Relaxed structures: Fm-3m CaO(100) on I41/amd TiO2(112)

5 cells of CaO(100) on 2 of TiO2(112), with [031] along [3-1-1]; the film is strained by +1.9% and −0.1% in the plane and −0.2% along its normal. The learned potential PET-MAD placed the film on the substrate, for up to three pairs of terminations. DFT then relaxed up to 6 Å on each side of the interface, with the rest of the substrate held and the rest of the film rigid, and the same atoms of each slab alone.

The interface (40 Ca, 104 O and 32 Ti atoms), relaxed in r2SCAN+rVV10:
176
Lattice="5.3533 5.4594 0 -5.3533 5.4594 0 0 0 50.4" pbc="T T F"
O -0.078 2.22 6.531
O -1.263 4.95 6.533
O 4.09 4.95 6.533
O -0.078 7.679 6.531
Ti -0.217 3.733 7.518
Ti -1.125 6.464 7.518
Ti 4.228 6.464 7.518
Ti -0.217 9.193 7.518
O 0.067 0.151 8.512
O -1.406 2.88 8.513
O 0.067 5.61 8.512
O -1.406 8.339 8.513
O 1.334 3.515 8.775
O -2.674 6.245 8.773
O 2.679 6.245 8.773
O 1.334 8.975 8.775
Ti -3.934 5.182 9.797
Ti 1.419 5.182 9.797
Ti -2.759 7.912 9.8
Ti 2.595 7.912 9.8
O 1.326 1.464 10.766
O -2.665 4.193 10.767
O 2.688 4.193 10.767
O 1.326 6.923 10.766
O 0.023 4.851 11.149
O 0.023 10.311 11.149
O -1.363 2.121 11.15
O -1.363 7.58 11.15
Ti 0 1.102 12.112
Ti -1.338 3.832 12.112
Ti 0 6.561 12.112
Ti -1.338 9.291 12.112
O 0 2.831 13.085
O -1.338 5.561 13.085
O 4.015 5.561 13.085
O 0 8.291 13.085
O -2.677 3.52 13.472
O 2.677 3.52 13.472
O -4.015 6.25 13.472
O 1.338 6.25 13.472
Ti 1.338 2.519 14.445
Ti -2.677 5.249 14.445
Ti 2.677 5.249 14.445
Ti 1.338 7.979 14.445
O -4.015 4.249 15.417
O 1.338 4.249 15.417
O -2.677 6.979 15.417
O 2.677 6.978 15.417
O 0 2.208 15.805
O -1.338 4.937 15.805
O 4.015 4.937 15.805
O 0 7.667 15.805
Ti 0 3.937 16.777
Ti -1.338 6.667 16.777
Ti 4.015 6.667 16.777
Ti 0 9.396 16.777
O 0 0.207 17.75
O -1.338 2.937 17.75
O 0 5.666 17.75
O -1.338 8.396 17.75
O 1.338 3.625 18.138
O -2.677 6.355 18.138
O 2.677 6.355 18.138
O 1.338 9.084 18.138
Ti -4.015 5.354 19.11
Ti 1.338 5.354 19.11
Ti -2.677 8.084 19.11
Ti 2.677 8.084 19.11
O 1.32 1.599 20.1
O -2.642 4.338 20.079
O 2.705 4.349 20.086
O 1.292 7.088 20.059
O -1.35 2.235 20.466
O 0.008 4.999 20.46
O -1.357 7.74 20.495
O 0.016 10.438 20.494
Ti -0.065 1.265 21.448
Ti -1.275 3.989 21.409
Ti -0.049 6.755 21.411
Ti -1.289 9.494 21.45
O -0.021 2.906 22.459
O -1.26 5.638 22.48
O 4.028 5.661 22.542
O -0.048 8.397 22.55
O 1.364 6.342 22.614
O -2.646 3.56 22.679
O 2.663 3.624 22.698
O -4.039 6.295 22.756
Ti 1.524 2.71 23.683
Ti 2.382 5.447 23.723
Ti -2.744 5.524 23.71
Ti 1.505 8.264 23.74
O 1.241 4.219 24.643
O -2.594 7.076 24.635
O -3.697 4.313 24.78
O 2.333 6.937 24.793
Ca -1.811 7.753 27.126
Ca 0.351 3.465 27.179
Ca -2.897 4.483 27.185
O 2.553 4.533 27.241
O -0.745 5.594 27.208
Ca 4.645 5.618 27.237
Ca 1.454 6.69 27.173
O 0.319 8.817 27.24
O -1.75 2.362 27.293
O -3.987 6.716 27.253
Ca -0.728 5.608 29.545
O -1.8 7.775 29.549
Ca -1.788 2.338 29.57
O 0.357 3.44 29.556
O -2.877 4.511 29.553
Ca 2.497 4.505 29.559
O 4.637 5.598 29.563
Ca -3.932 6.703 29.56
O 1.423 6.688 29.552
Ca 0.339 8.858 29.555
O -1.793 2.327 31.94
Ca 0.348 3.418 31.94
Ca -2.864 4.51 31.94
O 2.49 4.51 31.94
O -0.722 5.602 31.94
Ca 4.631 5.602 31.94
O -3.934 6.694 31.94
Ca 1.419 6.694 31.94
Ca -1.793 7.786 31.94
O 0.348 8.878 31.94
Ca -1.793 2.327 34.332
O 0.348 3.418 34.332
O -2.864 4.51 34.332
Ca 2.49 4.51 34.332
Ca -0.722 5.602 34.332
O 4.631 5.602 34.332
Ca -3.934 6.694 34.332
O 1.419 6.694 34.332
O -1.793 7.786 34.332
Ca 0.348 8.878 34.332
O -1.793 2.327 36.724
Ca 0.348 3.418 36.724
Ca -2.864 4.51 36.724
O 2.49 4.51 36.724
O -0.722 5.602 36.724
Ca 4.631 5.602 36.724
O -3.934 6.694 36.724
Ca 1.419 6.694 36.724
Ca -1.793 7.786 36.724
O 0.348 8.878 36.724
Ca -1.793 2.327 39.117
O 0.348 3.418 39.117
O -2.864 4.51 39.117
Ca 2.49 4.51 39.117
Ca -0.722 5.602 39.117
O 4.631 5.602 39.117
Ca -3.934 6.694 39.117
O 1.419 6.694 39.117
O -1.793 7.786 39.117
Ca 0.348 8.878 39.117
O -1.795 2.327 41.49
Ca 0.348 3.419 41.499
Ca -2.864 4.511 41.499
O 2.488 4.511 41.49
O -0.724 5.603 41.49
Ca 4.631 5.603 41.499
O -3.936 6.694 41.49
Ca 1.419 6.695 41.499
Ca -1.793 7.787 41.499
O 0.347 8.878 41.49
O 0.347 3.417 43.823
O -2.865 4.508 43.823
O 4.63 5.6 43.823
O 1.418 6.692 43.823
O -1.794 7.784 43.823
Ca -1.794 2.326 43.852
Ca 2.489 4.51 43.852
Ca -0.723 5.602 43.852
Ca -3.935 6.694 43.852
Ca 0.347 8.878 43.852

The strained slab of Fm-3m CaO(100) alone (40 Ca and 40 O atoms), relaxed in r2SCAN+rVV10:
80
Lattice="5.3533 5.4594 0 -5.3533 5.4594 0 0 0 30.24" pbc="T T F"
O -1.791 2.319 6.826
Ca 0.35 3.412 6.807
Ca -2.862 4.503 6.807
O 2.491 4.503 6.826
O -0.72 5.595 6.826
Ca 4.633 5.595 6.807
O -3.932 6.687 6.826
Ca 1.421 6.687 6.807
Ca -1.791 7.779 6.807
O 0.35 8.87 6.826
O 0.35 3.412 9.145
O -2.862 4.503 9.145
O 4.633 5.595 9.145
O 1.421 6.687 9.145
O -1.791 7.779 9.145
Ca -1.791 2.32 9.154
Ca 2.492 4.503 9.154
Ca -0.72 5.595 9.154
Ca -3.932 6.687 9.154
Ca 0.35 8.871 9.154
O -1.791 2.32 11.532
Ca 0.351 3.412 11.532
Ca -2.861 4.504 11.532
O 2.492 4.504 11.532
O -0.72 5.595 11.532
Ca 4.633 5.595 11.532
O -3.932 6.687 11.532
Ca 1.421 6.687 11.532
Ca -1.791 7.779 11.532
O 0.351 8.871 11.532
Ca -1.791 2.32 13.924
O 0.351 3.412 13.924
O -2.861 4.504 13.924
Ca 2.492 4.504 13.924
Ca -0.72 5.595 13.924
O 4.633 5.595 13.924
Ca -3.932 6.687 13.924
O 1.421 6.687 13.924
O -1.791 7.779 13.924
Ca 0.351 8.871 13.924
O -1.791 2.32 16.317
Ca 0.351 3.412 16.317
Ca -2.861 4.504 16.317
O 2.492 4.504 16.317
O -0.72 5.595 16.317
Ca 4.633 5.595 16.317
O -3.932 6.687 16.317
Ca 1.421 6.687 16.317
Ca -1.791 7.779 16.317
O 0.351 8.871 16.317
Ca -1.791 2.32 18.709
O 0.351 3.412 18.709
O -2.861 4.504 18.709
Ca 2.492 4.504 18.709
Ca -0.72 5.595 18.709
O 4.633 5.595 18.709
Ca -3.932 6.687 18.709
O 1.421 6.687 18.709
O -1.791 7.779 18.709
Ca 0.351 8.871 18.709
O -1.792 2.32 21.082
Ca 0.351 3.413 21.091
Ca -2.861 4.505 21.091
O 2.49 4.504 21.082
O -0.722 5.596 21.082
Ca 4.633 5.596 21.091
O -3.933 6.688 21.082
Ca 1.421 6.688 21.091
Ca -1.79 7.78 21.091
O 0.349 8.871 21.082
Ca -1.791 2.32 23.445
O 0.35 3.41 23.415
O -2.862 4.502 23.415
Ca 2.491 4.503 23.445
Ca -0.721 5.595 23.445
O 4.632 5.593 23.415
Ca -3.933 6.687 23.445
O 1.42 6.685 23.415
O -1.792 7.777 23.415
Ca 0.35 8.871 23.445
